Relaxed structures from a DFT study of CHCHC adsorbed on Al/Sc-terminated Al3Sc(111)

They can include metastable forms and reference structures, such as a clean host or a free molecule. Learned potentials proposed many of the starting structures, and made any amorphous part.

A slab (Al48C3H2Sc16), relaxed in rev-vdW-DF2 with the first 32 atoms held:
69
Lattice="11.5808 0 0 -5.7904 10.0292 0 0 0 22.5" pbc="T T F"
Sc 0 0 6
Al 2.895 0 6
Sc 5.79 0 6
Al 8.686 0 6
Al -1.448 2.507 6
Al 1.448 2.507 6
Al 4.343 2.507 6
Al 7.238 2.507 6
Sc -2.895 5.015 6
Al 0 5.015 6
Sc 2.895 5.015 6
Al 5.79 5.015 6
Al -4.343 7.522 6
Al -1.448 7.522 6
Al 1.448 7.522 6
Al 4.343 7.522 6
Al 1.448 0.836 8.364
Al 4.343 0.836 8.364
Al 7.238 0.836 8.364
Al 10.133 0.836 8.364
Sc 0 3.343 8.364
Al 2.895 3.343 8.364
Sc 5.79 3.343 8.364
Al 8.686 3.343 8.364
Al -1.448 5.85 8.364
Al 1.448 5.85 8.364
Al 4.343 5.85 8.364
Al 7.238 5.85 8.364
Sc -2.895 8.358 8.364
Al 0 8.358 8.364
Sc 2.895 8.358 8.364
Al 5.79 8.358 8.364
Sc 2.9 1.677 10.706
Sc 8.675 1.701 10.747
Al -1.432 4.179 10.736
Al -2.889 6.708 10.745
Al 2.878 6.705 10.748
Al -4.316 9.188 10.734
Al 1.452 9.191 10.733
Al -0.017 1.708 10.803
Al 5.782 1.717 10.752
Al 1.424 4.157 10.76
Al 4.37 4.179 10.753
Al 7.207 4.178 10.764
Sc 0.005 6.678 10.767
Sc 5.783 6.705 10.764
Al -1.49 9.173 10.769
Al 4.285 9.182 10.795
Sc 5.783 0.002 13.03
Sc -2.875 4.999 13.048
Sc 2.897 5.005 13.041
Sc -5.762 9.986 13.049
Al 8.598 0.02 13.203
Al 1.493 2.52 13.185
Al 7.191 2.541 13.188
Al 5.788 4.992 13.232
Al -4.211 7.532 13.181
Al 1.5 7.546 13.238
Al -2.855 10.005 13.216
Al 4.373 2.53 13.256
Al -0.01 4.924 13.267
Al -1.437 7.521 13.284
Al 4.318 7.462 13.371
Al 10.107 2.507 13.582
C 10.005 0.721 14.434
C 5.208 8.516 14.853
C 4.925 9.84 15.257
H 5.776 7.9 15.567
H 11.207 0.184 16.17

A slab (Al48C3H2Sc16), relaxed in rev-vdW-DF2 with the first 32 atoms held:
69
Lattice="11.5808 0 0 -5.7904 10.0292 0 0 0 22.5" pbc="T T F"
Sc 0 0 6
Al 2.895 0 6
Sc 5.79 0 6
Al 8.686 0 6
Al -1.448 2.507 6
Al 1.448 2.507 6
Al 4.343 2.507 6
Al 7.238 2.507 6
Sc -2.895 5.015 6
Al 0 5.015 6
Sc 2.895 5.015 6
Al 5.79 5.015 6
Al -4.343 7.522 6
Al -1.448 7.522 6
Al 1.448 7.522 6
Al 4.343 7.522 6
Al 1.448 0.836 8.364
Al 4.343 0.836 8.364
Al 7.238 0.836 8.364
Al 10.133 0.836 8.364
Sc 0 3.343 8.364
Al 2.895 3.343 8.364
Sc 5.79 3.343 8.364
Al 8.686 3.343 8.364
Al -1.448 5.85 8.364
Al 1.448 5.85 8.364
Al 4.343 5.85 8.364
Al 7.238 5.85 8.364
Sc -2.895 8.358 8.364
Al 0 8.358 8.364
Sc 2.895 8.358 8.364
Al 5.79 8.358 8.364
Sc 2.887 1.69 10.724
Sc 8.676 1.674 10.69
Al 1.44 4.168 10.724
Sc 0.01 6.68 10.737
Al 2.899 6.694 10.725
Sc 5.774 6.681 10.73
Al -0.011 1.716 10.753
Al 5.789 1.686 10.815
Al -1.421 4.174 10.797
Al 4.385 4.153 10.764
Al 7.223 4.172 10.809
Al -2.899 6.708 10.77
Al -4.332 9.187 10.76
Al -1.464 9.198 10.752
Al 1.459 9.174 10.806
Al 4.304 9.178 10.751
Sc 11.537 0.021 13.033
Sc 2.898 5.01 13.017
Al -1.672 7.611 13.117
Al 2.784 0.038 13.213
Al 8.697 0.037 13.19
Al 10.123 2.508 13.189
Sc -2.841 5.085 13.165
Al 7.141 7.588 13.217
Sc -0.036 9.907 13.211
Al 1.401 2.542 13.253
Al 4.359 2.527 13.26
Al 7.218 2.517 13.284
Al 0.042 4.969 13.256
Al 5.785 4.983 13.27
Al 1.54 7.496 13.264
Al 4.295 7.538 13.253
C -0.074 8.122 14.378
C -1.344 6.045 14.575
C -0.432 7 15.149
H -1.879 5.395 15.31
H -0.027 6.839 16.162

A slab (Al48C3H2Sc16), relaxed in rev-vdW-DF2 with the first 32 atoms held:
69
Lattice="11.5808 0 0 -5.7904 10.0292 0 0 0 22.5" pbc="T T F"
Sc 0 0 6
Al 2.895 0 6
Sc 5.79 0 6
Al 8.686 0 6
Al -1.448 2.507 6
Al 1.448 2.507 6
Al 4.343 2.507 6
Al 7.238 2.507 6
Sc -2.895 5.015 6
Al 0 5.015 6
Sc 2.895 5.015 6
Al 5.79 5.015 6
Al -4.343 7.522 6
Al -1.448 7.522 6
Al 1.448 7.522 6
Al 4.343 7.522 6
Al 1.448 0.836 8.364
Al 4.343 0.836 8.364
Al 7.238 0.836 8.364
Al 10.133 0.836 8.364
Sc 0 3.343 8.364
Al 2.895 3.343 8.364
Sc 5.79 3.343 8.364
Al 8.686 3.343 8.364
Al -1.448 5.85 8.364
Al 1.448 5.85 8.364
Al 4.343 5.85 8.364
Al 7.238 5.85 8.364
Sc -2.895 8.358 8.364
Al 0 8.358 8.364
Sc 2.895 8.358 8.364
Al 5.79 8.358 8.364
Al 5.797 1.681 10.733
Sc 8.664 1.673 10.724
Al 1.421 4.166 10.721
Al 7.223 4.179 10.748
Al 2.9 6.72 10.724
Sc 5.791 6.693 10.732
Al 1.468 9.175 10.74
Al -0.017 1.706 10.755
Sc 2.902 1.69 10.781
Al -1.421 4.149 10.769
Al 4.398 4.147 10.764
Al -2.885 6.722 10.78
Sc 0.006 6.667 10.784
Al -4.312 9.191 10.767
Al -1.469 9.183 10.766
Al 4.303 9.175 10.762
Sc 2.934 5.01 13.012
Sc 0.008 10.028 13.035
Sc 5.771 10.022 13.042
Sc 8.683 5.015 13.053
Al 1.333 2.452 13.197
Al 7.171 2.532 13.209
Al 10.093 2.496 13.22
Al 5.84 5.047 13.213
Al 1.517 7.609 13.154
Al 4.33 7.572 13.232
Al 2.894 10.02 13.245
Al -4.325 7.545 13.299
Al -1.473 7.531 13.293
Al -2.903 10.003 13.26
Al 4.357 2.445 13.38
Al -0.086 5.039 13.518
C 1.402 4.095 14.364
C 3.804 3.708 14.854
C 2.525 4.198 15.217
H 4.604 3.855 15.596
H 2.458 4.827 16.12

A slab (Al48C3H2Sc16), relaxed in rev-vdW-DF2 with the first 32 atoms held:
69
Lattice="11.5808 0 0 -5.7904 10.0292 0 0 0 22.5" pbc="T T F"
Sc 0 0 6
Al 2.895 0 6
Sc 5.79 0 6
Al 8.686 0 6
Al -1.448 2.507 6
Al 1.448 2.507 6
Al 4.343 2.507 6
Al 7.238 2.507 6
Sc -2.895 5.015 6
Al 0 5.015 6
Sc 2.895 5.015 6
Al 5.79 5.015 6
Al -4.343 7.522 6
Al -1.448 7.522 6
Al 1.448 7.522 6
Al 4.343 7.522 6
Al 1.448 0.836 8.364
Al 4.343 0.836 8.364
Al 7.238 0.836 8.364
Al 10.133 0.836 8.364
Sc 0 3.343 8.364
Al 2.895 3.343 8.364
Sc 5.79 3.343 8.364
Al 8.686 3.343 8.364
Al -1.448 5.85 8.364
Al 1.448 5.85 8.364
Al 4.343 5.85 8.364
Al 7.238 5.85 8.364
Sc -2.895 8.358 8.364
Al 0 8.358 8.364
Sc 2.895 8.358 8.364
Al 5.79 8.358 8.364
Al -0.017 1.695 10.732
Al 5.793 1.684 10.728
Sc 8.681 1.691 10.746
Sc 0.012 6.689 10.7
Sc 5.773 6.69 10.705
Al -4.36 9.175 10.707
Al -1.437 9.175 10.707
Al -1.416 4.166 10.774
Al 1.441 4.193 10.755
Al 4.337 4.19 10.756
Al 7.197 4.167 10.777
Al -2.9 6.74 10.792
Al 2.89 6.743 10.752
Al 1.467 9.197 10.773
Al 4.312 9.197 10.78
Sc 2.886 1.652 10.986
Sc 0.081 0.058 13.044
Sc 5.706 0.051 13.044
Sc 8.682 5.007 13.045
Al -2.901 9.443 13.018
Sc 2.887 5.114 13.088
Al 1.315 2.758 13.194
Al 4.456 2.753 13.203
Al -0.062 5.101 13.237
Al 5.833 5.102 13.239
Al 8.676 0.028 13.269
Al -1.426 2.538 13.303
Al 7.208 2.528 13.298
Al -1.342 7.433 13.318
Al 7.132 7.434 13.338
Al 1.467 7.636 13.254
Al 4.311 7.633 13.258
C 2.88 1.289 13.425
C 2.881 3.422 14.574
C 2.88 2.013 14.697
H 2.878 4.026 15.499
H 2.877 1.494 15.666

A slab (Al48C3H2Sc16), relaxed in rev-vdW-DF2 with the first 32 atoms held:
69
Lattice="11.5808 0 0 -5.7904 10.0292 0 0 0 22.5" pbc="T T F"
Sc 0 0 6
Al 2.895 0 6
Sc 5.79 0 6
Al 8.686 0 6
Al -1.448 2.507 6
Al 1.448 2.507 6
Al 4.343 2.507 6
Al 7.238 2.507 6
Sc -2.895 5.015 6
Al 0 5.015 6
Sc 2.895 5.015 6
Al 5.79 5.015 6
Al -4.343 7.522 6
Al -1.448 7.522 6
Al 1.448 7.522 6
Al 4.343 7.522 6
Al 1.448 0.836 8.364
Al 4.343 0.836 8.364
Al 7.238 0.836 8.364
Al 10.133 0.836 8.364
Sc 0 3.343 8.364
Al 2.895 3.343 8.364
Sc 5.79 3.343 8.364
Al 8.686 3.343 8.364
Al -1.448 5.85 8.364
Al 1.448 5.85 8.364
Al 4.343 5.85 8.364
Al 7.238 5.85 8.364
Sc -2.895 8.358 8.364
Al 0 8.358 8.364
Sc 2.895 8.358 8.364
Al 5.79 8.358 8.364
Sc 2.903 1.671 10.73
Al 5.778 1.688 10.731
Sc 8.669 1.665 10.739
Al 4.369 4.162 10.744
Sc 0.005 6.705 10.728
Sc 5.791 6.685 10.685
Al 1.447 9.184 10.723
Al -0.005 1.687 10.765
Al -1.447 4.186 10.75
Al 1.425 4.171 10.771
Al 7.214 4.16 10.809
Al -2.9 6.702 10.812
Al 2.901 6.729 10.755
Al -4.338 9.187 10.799
Al -1.503 9.164 10.773
Al 4.311 9.185 10.794
Sc 2.934 5.033 13.03
Sc -0.008 10.021 13.016
Al -1.233 2.592 13.109
Sc 11.522 0.067 13.16
Al 1.546 2.564 13.231
Sc 8.715 4.889 13.213
Al 0.094 5.057 13.231
Al 5.76 5.05 13.177
Al 4.357 7.503 13.189
Al 4.389 2.526 13.253
Al 7.138 2.475 13.268
Al -4.327 7.538 13.277
Al -1.466 7.529 13.279
Al 1.496 7.564 13.268
Al -2.904 9.994 13.273
Al 2.843 9.989 13.254
C 8.757 3.103 14.374
C 10.028 1.028 14.572
C 9.113 1.979 15.145
H 10.567 0.378 15.305
H 8.704 1.816 16.156
